Relaxed surfaces of H8BaCs4Ca (P4/nmm)

Miller indices refer to the conventional cell with roughly a = 4.5 Å, c = 33.1 Å. A slab's termination, or an adsorbate's site, needn't be the most stable one. Unless it was free, the lattice is the bulk crystal's, which may come from another functional.

A (001) slab (2 Ba, 2 Ca, 8 Cs and 16 H atoms), relaxed in r2SCAN with the first 20 atoms held:
28
Lattice="4.5129 0 0 0 4.5129 0 0 0 47.5653" pbc="T T F"
H 0 0 12.801
H 2.256 2.256 12.801
Ba 0 2.256 14.049
H 2.256 0 14.526
H 0 2.256 17.115
Cs 2.256 0 17.413
Cs 0 2.256 20.531
H 2.256 0 20.599
Cs 2.256 0 23.743
H 0 2.256 23.722
Ca 0 2.256 26.043
H 0 0 26.051
H 2.256 2.256 26.051
Cs 2.256 0 28.373
H 0 2.256 28.35
Cs 0 2.256 31.534
H 2.256 0 31.556
H 0 0 33.856
Ca 2.256 0 33.864
H 2.256 2.256 33.856
Cs 0 2.256 8.196
H 2.256 0 8.62
H 0 2.256 11.028
Ba 2.256 0 11.548
H 2.256 0 36.19
Cs 0 2.256 36.167
Cs 2.256 0 39.341
H 0 2.256 39.308

A (001) slab (2 Ba, 2 Ca, 8 Cs and 16 H atoms), relaxed in r2SCAN:
28
Lattice="4.5129 0 0 0 4.5129 0 0 0 47.5233" pbc="T T F"
H 2.256 0 8.2
Cs 0 2.256 8.161
H 0 0 10.488
Ca 2.256 0 10.498
H 2.256 2.256 10.488
H 2.256 0 12.823
Cs 0 2.256 12.803
Cs 2.256 0 16.02
H 0 2.256 15.954
Cs 0 2.256 19.15
H 2.256 0 19.448
H 0 2.256 22.039
Ba 2.256 0 22.515
H 0 0 23.762
H 2.256 2.256 23.762
Ba 0 2.256 25.008
H 2.256 0 25.484
H 0 2.256 28.075
Cs 2.256 0 28.373
Cs 0 2.256 31.503
H 2.256 0 31.57
Cs 2.256 0 34.72
H 0 2.256 34.7
H 0 0 37.036
Ca 0 2.256 37.025
H 2.256 2.256 37.036
H 0 2.256 39.323
Cs 2.256 0 39.362
